Relaxed structures from a DFT study of these cases, among others:
- a bilayer of α-In2Se3 (fourfold side up) on α-In2Se3 (fourfold side down) in AbBcA BcAaB stacking; sites lettered from the bottom, anions in capitals
- a bilayer of α-In2Se3 (fourfold side up) on α-In2Se3 (fourfold side down) in AbBcA CaBbC stacking; sites lettered from the bottom, anions in capitals
- a bilayer of α-In2Se3 (fourfold side up) on α-In2Se3 (fourfold side down) midway between AbBcA BcAaB and AbBcA CaBbC stacking; sites lettered from the bottom, anions in capitals
- a bilayer of α-In2Se3 (fourfold side up) on α-In2Se3 (fourfold side down) in AbBcA AbCcA stacking; sites lettered from the bottom, anions in capitals
- a bilayer of α-In2Se3 (fourfold side up) on α-In2Se3 (fourfold side down) sliding from AbBcA BcAaB to AbBcA CaBbC stacking; sites lettered from the bottom, anions in capitals
- a bilayer of α-In2Se3 (fourfold side up) on α-In2Se3 (fourfold side down) with its upper layer shifted 1/6 of the cell's long diagonal from AbBcA AbCcA stacking; sites lettered from the bottom, anions in capitals
- a bilayer of α-In2Se3 (fourfold side up) on α-In2Se3 (fourfold side down) with its upper layer shifted 5/12 of the cell's long diagonal from AbBcA AbCcA stacking; sites lettered from the bottom, anions in capitals
- a bilayer of α-In2Se3 (fourfold side up) on α-In2Se3 (fourfold side down) with its upper layer shifted 7/12 of the cell's long diagonal from AbBcA AbCcA stacking; sites lettered from the bottom, anions in capitals

They can include metastable forms, forms that only their symmetry keeps from distorting, and reference structures, such as a clean host or a free molecule. Many lattices were held, and may come from another functional.

A free-standing sheet (4 In and 6 Se atoms), relaxed in r2SCAN+rVV10:
10
Lattice="3.4881 -2.0138 0 3.4881 2.0138 0 0 0 31" pbc="T T F"
Se 0 0 6.801
In 2.325 0 8.046
Se 2.325 0 10.555
In 4.651 0 12.241
Se 0 0 13.557
Se 0 0 17.443
In 2.325 0 18.759
Se 4.651 0 20.445
In 4.651 0 22.954
Se 0 0 24.199

A free-standing sheet (4 In and 6 Se atoms), relaxed in r2SCAN+rVV10 with the layers' lateral shift held:
10
Lattice="3.4881 -2.0138 0 3.4881 2.0138 0 0 0 31" pbc="T T F"
Se 0.15 0 7.054
In 2.482 0 8.299
Se 2.279 0 10.801
In 4.527 0 12.492
Se 6.839 0 13.807
Se 1.3 0 17.193
In 3.611 0 18.508
Se 5.859 0 20.199
In 5.657 0 22.701
Se 1.013 0 23.946

A free-standing sheet (4 In and 6 Se atoms), relaxed in r2SCAN+rVV10:
10
Lattice="3.4881 -2.0138 0 3.4881 2.0138 0 0 0 31" pbc="T T F"
Se 0 0 7.228
In 2.325 0 8.472
Se 2.325 0 10.982
In 4.651 0 12.668
Se 0 0 13.982
Se 2.325 0 17.018
In 4.651 0 18.332
Se 0 0 20.018
In 0 0 22.528
Se 2.325 0 23.772

A free-standing sheet (4 In and 6 Se atoms), relaxed in r2SCAN+rVV10 with the layers' lateral shift held:
10
Lattice="3.4881 -2.0138 0 3.4881 2.0138 0 0 0 31" pbc="T T F"
Se 6.896 0 7.198
In 2.242 0 8.443
Se 2.354 0 10.95
In 4.716 0 12.637
Se 0.07 0 13.951
Se 2.837 0 17.049
In 5.167 0 18.363
Se 0.553 0 20.05
In 0.665 0 22.557
Se 2.987 0 23.802

A free-standing sheet (4 In and 6 Se atoms), relaxed in r2SCAN+rVV10 with the layers' lateral shift held:
10
Lattice="3.4881 -2.0138 0 3.4881 2.0138 0 0 0 31" pbc="T T F"
Se 6.952 0 7.139
In 2.3 0 8.383
Se 2.333 0 10.893
In 4.67 0 12.579
Se 0.022 0 13.893
Se 3.466 0 17.107
In 5.794 0 18.421
Se 1.155 0 20.107
In 1.188 0 22.617
Se 3.512 0 23.861

A free-standing sheet (4 In and 6 Se atoms), relaxed in r2SCAN+rVV10 with the layers' lateral shift held:
10
Lattice="3.4881 -2.0138 0 3.4881 2.0138 0 0 0 31" pbc="T T F"
Se 0.039 0 7.159
In 2.366 0 8.404
Se 2.312 0 10.913
In 4.618 0 12.599
Se 6.943 0 13.912
Se 4.103 0 17.088
In 6.428 0 18.401
Se 1.757 0 20.087
In 1.703 0 22.596
Se 4.031 0 23.841

A free-standing sheet (4 In and 6 Se atoms), relaxed in r2SCAN+rVV10:
10
Lattice="3.4881 -2.0138 0 3.4881 2.0138 0 0 0 31" pbc="T T F"
Se 0 0 7.191
In 2.325 0 8.436
Se 2.325 0 10.946
In 4.651 0 12.63
Se 0 0 13.944
Se 4.651 0 17.056
In 0 0 18.37
Se 2.325 0 20.054
In 2.325 0 22.564
Se 4.651 0 23.809

A free-standing sheet (4 In and 6 Se atoms), relaxed in r2SCAN+rVV10 with the layers' lateral shift held:
10
Lattice="3.4881 -2.0138 0 3.4881 2.0138 0 0 0 31" pbc="T T F"
Se 6.819 0 7.038
In 2.161 0 8.283
Se 2.383 0 10.783
In 4.78 0 12.474
Se 0.134 0 13.789
Se 5.68 0 17.211
In 1.033 0 18.526
Se 3.43 0 20.217
In 3.652 0 22.717
Se 5.97 0 23.962

A free-standing sheet (4 In and 6 Se atoms), relaxed in rev-vdW-DF2:
10
Lattice="3.5131 -2.0283 0 3.5131 2.0283 0 0 0 31" pbc="T T F"
Se 0 0 6.783
In 2.342 0 8.05
Se 2.342 0 10.589
In 4.684 0 12.272
Se 0 0 13.612
Se 0 0 17.388
In 2.342 0 18.728
Se 4.684 0 20.411
In 4.684 0 22.95
Se 0 0 24.217

A free-standing sheet (4 In and 6 Se atoms), relaxed in rev-vdW-DF2 with the layers' lateral shift held:
10
Lattice="3.5131 -2.0283 0 3.5131 2.0283 0 0 0 31" pbc="T T F"
Se 0.218 0 7.106
In 2.569 0 8.374
Se 2.278 0 10.898
In 4.506 0 12.592
Se 6.824 0 13.933
Se 1.373 0 17.067
In 3.691 0 18.408
Se 5.92 0 20.102
In 5.629 0 22.626
Se 0.953 0 23.894

A free-standing sheet (4 In and 6 Se atoms), relaxed in rev-vdW-DF2:
10
Lattice="3.5131 -2.0283 0 3.5131 2.0283 0 0 0 31" pbc="T T F"
Se 0 0 7.259
In 2.342 0 8.526
Se 2.342 0 11.066
In 4.684 0 12.747
Se 0 0 14.088
Se 2.342 0 16.912
In 4.684 0 18.253
Se 0 0 19.934
In 0 0 22.474
Se 2.342 0 23.741

A free-standing sheet (4 In and 6 Se atoms), relaxed in rev-vdW-DF2 with the layers' lateral shift held:
10
Lattice="3.5131 -2.0283 0 3.5131 2.0283 0 0 0 31" pbc="T T F"
Se 6.913 0 7.22
In 2.224 0 8.487
Se 2.385 0 11.023
In 4.776 0 12.707
Se 0.097 0 14.049
Se 2.83 0 16.951
In 5.178 0 18.293
Se 0.543 0 19.977
In 0.704 0 22.513
Se 3.041 0 23.78

A free-standing sheet (4 In and 6 Se atoms), relaxed in rev-vdW-DF2 with the layers' lateral shift held:
10
Lattice="3.5131 -2.0283 0 3.5131 2.0283 0 0 0 31" pbc="T T F"
Se 6.964 0 7.135
In 2.277 0 8.402
Se 2.365 0 10.942
In 4.734 0 12.624
Se 0.055 0 13.965
Se 3.458 0 17.035
In 5.806 0 18.376
Se 1.148 0 20.058
In 1.236 0 22.598
Se 3.575 0 23.865

A free-standing sheet (4 In and 6 Se atoms), relaxed in rev-vdW-DF2 with the layers' lateral shift held:
10
Lattice="3.5131 -2.0283 0 3.5131 2.0283 0 0 0 31" pbc="T T F"
Se 0.025 0 7.136
In 2.368 0 8.403
Se 2.335 0 10.943
In 4.663 0 12.624
Se 7.004 0 13.964
Se 4.121 0 17.036
In 6.462 0 18.376
Se 1.764 0 20.057
In 1.731 0 22.597
Se 4.074 0 23.864

A free-standing sheet (4 In and 6 Se atoms), relaxed in rev-vdW-DF2:
10
Lattice="3.5131 -2.0283 0 3.5131 2.0283 0 0 0 31" pbc="T T F"
Se 0 0 7.171
In 2.342 0 8.438
Se 2.342 0 10.979
In 4.684 0 12.659
Se 0 0 13.998
Se 4.684 0 17.002
In 0 0 18.341
Se 2.342 0 20.021
In 2.342 0 22.562
Se 4.684 0 23.829

A free-standing sheet (4 In and 6 Se atoms), relaxed in rev-vdW-DF2 with the layers' lateral shift held:
10
Lattice="3.5131 -2.0283 0 3.5131 2.0283 0 0 0 31" pbc="T T F"
Se 6.85 0 7.028
In 2.159 0 8.295
Se 2.408 0 10.823
In 4.828 0 12.512
Se 0.149 0 13.851
Se 5.706 0 17.149
In 1.028 0 18.488
Se 3.447 0 20.177
In 3.696 0 22.705
Se 6.031 0 23.972

A free-standing sheet (4 In and 6 Se atoms), relaxed in optB86b-vdW:
10
Lattice="3.505 -2.0236 0 3.505 2.0236 0 0 0 31" pbc="T T F"
Se 0 0 6.781
In 2.337 0 8.052
Se 2.337 0 10.589
In 4.673 0 12.272
Se 0 0 13.614
Se 0 0 17.386
In 2.337 0 18.728
Se 4.673 0 20.411
In 4.673 0 22.948
Se 0 0 24.219

A free-standing sheet (4 In and 6 Se atoms), relaxed in optB86b-vdW with the layers' lateral shift held:
10
Lattice="3.505 -2.0236 0 3.505 2.0236 0 0 0 31" pbc="T T F"
Se 0.223 0 7.102
In 2.569 0 8.374
Se 2.267 0 10.894
In 4.491 0 12.589
Se 6.805 0 13.931
Se 1.373 0 17.069
In 3.687 0 18.411
Se 5.911 0 20.106
In 5.609 0 22.626
Se 0.945 0 23.898

A free-standing sheet (4 In and 6 Se atoms), relaxed in optB86b-vdW:
10
Lattice="3.505 -2.0236 0 3.505 2.0236 0 0 0 31" pbc="T T F"
Se 0 0 7.248
In 2.337 0 8.518
Se 2.337 0 11.056
In 4.673 0 12.737
Se 0 0 14.08
Se 2.337 0 16.92
In 4.673 0 18.263
Se 0 0 19.944
In 0 0 22.482
Se 2.337 0 23.752

A free-standing sheet (4 In and 6 Se atoms), relaxed in optB86b-vdW with the layers' lateral shift held:
10
Lattice="3.505 -2.0236 0 3.505 2.0236 0 0 0 31" pbc="T T F"
Se 6.89 0 7.215
In 2.211 0 8.485
Se 2.384 0 11.018
In 4.771 0 12.702
Se 0.102 0 14.046
Se 2.819 0 16.954
In 5.16 0 18.298
Se 0.537 0 19.982
In 0.71 0 22.515
Se 3.041 0 23.785

A free-standing sheet (4 In and 6 Se atoms), relaxed in optB86b-vdW with the layers' lateral shift held:
10
Lattice="3.505 -2.0236 0 3.505 2.0236 0 0 0 31" pbc="T T F"
Se 6.946 0 7.131
In 2.269 0 8.402
Se 2.362 0 10.938
In 4.724 0 12.62
Se 0.056 0 13.963
Se 3.449 0 17.037
In 5.791 0 18.38
Se 1.143 0 20.062
In 1.236 0 22.598
Se 3.569 0 23.869

A free-standing sheet (4 In and 6 Se atoms), relaxed in optB86b-vdW with the layers' lateral shift held:
10
Lattice="3.505 -2.0236 0 3.505 2.0236 0 0 0 31" pbc="T T F"
Se 0.029 0 7.133
In 2.367 0 8.404
Se 2.328 0 10.941
In 4.649 0 12.623
Se 6.984 0 13.965
Se 4.115 0 17.035
In 6.45 0 18.377
Se 1.762 0 20.059
In 1.722 0 22.596
Se 4.06 0 23.867

A free-standing sheet (4 In and 6 Se atoms), relaxed in optB86b-vdW:
10
Lattice="3.505 -2.0236 0 3.505 2.0236 0 0 0 31" pbc="T T F"
Se 0 0 7.167
In 2.337 0 8.437
Se 2.337 0 10.975
In 4.673 0 12.656
Se 0 0 13.997
Se 4.673 0 17.003
In 0 0 18.344
Se 2.337 0 20.025
In 2.337 0 22.563
Se 4.673 0 23.833

A free-standing sheet (4 In and 6 Se atoms), relaxed in optB86b-vdW with the layers' lateral shift held:
10
Lattice="3.505 -2.0236 0 3.505 2.0236 0 0 0 31" pbc="T T F"
Se 6.808 0 7.033
In 2.126 0 8.304
Se 2.417 0 10.825
In 4.838 0 12.516
Se 0.168 0 13.857
Se 5.673 0 17.143
In 1.003 0 18.484
Se 3.425 0 20.175
In 3.716 0 22.696
Se 6.044 0 23.967

A free-standing sheet (4 In and 6 Se atoms), relaxed in LDA:
10
Lattice="3.4482 -1.9908 0 3.4482 1.9908 0 0 0 31" pbc="T T F"
Se 0 0 6.932
In 2.299 0 8.177
Se 2.299 0 10.677
In 4.598 0 12.323
Se 0 0 13.642
Se 0 0 17.358
In 2.299 0 18.677
Se 4.598 0 20.323
In 4.598 0 22.823
Se 0 0 24.068

A free-standing sheet (4 In and 6 Se atoms), relaxed in LDA with the layers' lateral shift held:
10
Lattice="3.4482 -1.9908 0 3.4482 1.9908 0 0 0 31" pbc="T T F"
Se 0.164 0 7.232
In 2.469 0 8.477
Se 2.248 0 10.968
In 4.466 0 12.619
Se 6.745 0 13.942
Se 1.301 0 17.058
In 3.58 0 18.381
Se 5.798 0 20.032
In 5.577 0 22.523
Se 0.985 0 23.768

A free-standing sheet (4 In and 6 Se atoms), relaxed in LDA:
10
Lattice="3.4482 -1.9908 0 3.4482 1.9908 0 0 0 31" pbc="T T F"
Se 0 0 7.448
In 2.299 0 8.693
Se 2.299 0 11.194
In 4.598 0 12.836
Se 0 0 14.162
Se 2.299 0 16.838
In 4.598 0 18.164
Se 0 0 19.806
In 0 0 22.307
Se 2.299 0 23.552

A free-standing sheet (4 In and 6 Se atoms), relaxed in LDA with the layers' lateral shift held:
10
Lattice="3.4482 -1.9908 0 3.4482 1.9908 0 0 0 31" pbc="T T F"
Se 6.79 0 7.411
In 2.189 0 8.657
Se 2.339 0 11.153
In 4.682 0 12.799
Se 0.092 0 14.124
Se 2.781 0 16.876
In 5.088 0 18.201
Se 0.535 0 19.847
In 0.685 0 22.343
Se 2.98 0 23.589

A free-standing sheet (4 In and 6 Se atoms), relaxed in LDA with the layers' lateral shift held:
10
Lattice="3.4482 -1.9908 0 3.4482 1.9908 0 0 0 31" pbc="T T F"
Se 6.837 0 7.319
In 2.237 0 8.564
Se 2.322 0 11.063
In 4.644 0 12.708
Se 0.052 0 14.031
Se 3.396 0 16.969
In 5.701 0 18.292
Se 1.127 0 19.937
In 1.211 0 22.436
Se 3.508 0 23.681

A free-standing sheet (4 In and 6 Se atoms), relaxed in LDA with the layers' lateral shift held:
10
Lattice="3.4482 -1.9908 0 3.4482 1.9908 0 0 0 31" pbc="T T F"
Se 0.022 0 7.317
In 2.321 0 8.563
Se 2.292 0 11.063
In 4.579 0 12.706
Se 6.877 0 14.028
Se 4.042 0 16.972
In 6.34 0 18.294
Se 1.731 0 19.937
In 1.702 0 22.437
Se 4.001 0 23.683

A free-standing sheet (4 In and 6 Se atoms), relaxed in LDA:
10
Lattice="3.4482 -1.9908 0 3.4482 1.9908 0 0 0 31" pbc="T T F"
Se 0 0 7.348
In 2.299 0 8.594
Se 2.299 0 11.094
In 4.598 0 12.737
Se 0 0 14.058
Se 4.598 0 16.942
In 0 0 18.263
Se 2.299 0 19.906
In 2.299 0 22.406
Se 4.598 0 23.652

A free-standing sheet (4 In and 6 Se atoms), relaxed in LDA with the layers' lateral shift held:
10
Lattice="3.4482 -1.9908 0 3.4482 1.9908 0 0 0 31" pbc="T T F"
Se 6.796 0 7.15
In 2.195 0 8.395
Se 2.333 0 10.892
In 4.678 0 12.539
Se 0.089 0 13.859
Se 5.658 0 17.141
In 1.069 0 18.461
Se 3.414 0 20.108
In 3.552 0 22.605
Se 5.847 0 23.85

A free-standing sheet (4 In and 6 Se atoms), relaxed in r2SCAN+rVV10 with the layers' lateral shift held:
10
Lattice="3.4881 -2.0138 0 3.4881 2.0138 0 0 0 31" pbc="T T F"
Se 3.471 1.905 7.102
In 2.307 -0.114 8.346
Se 2.329 0.036 10.851
In 4.665 0.091 12.54
Se 3.506 -1.918 13.854
Se 3.47 0.408 17.146
In 5.8 0.413 18.46
Se 1.159 0.467 20.149
In 1.181 0.618 22.654
Se 3.505 0.612 23.898
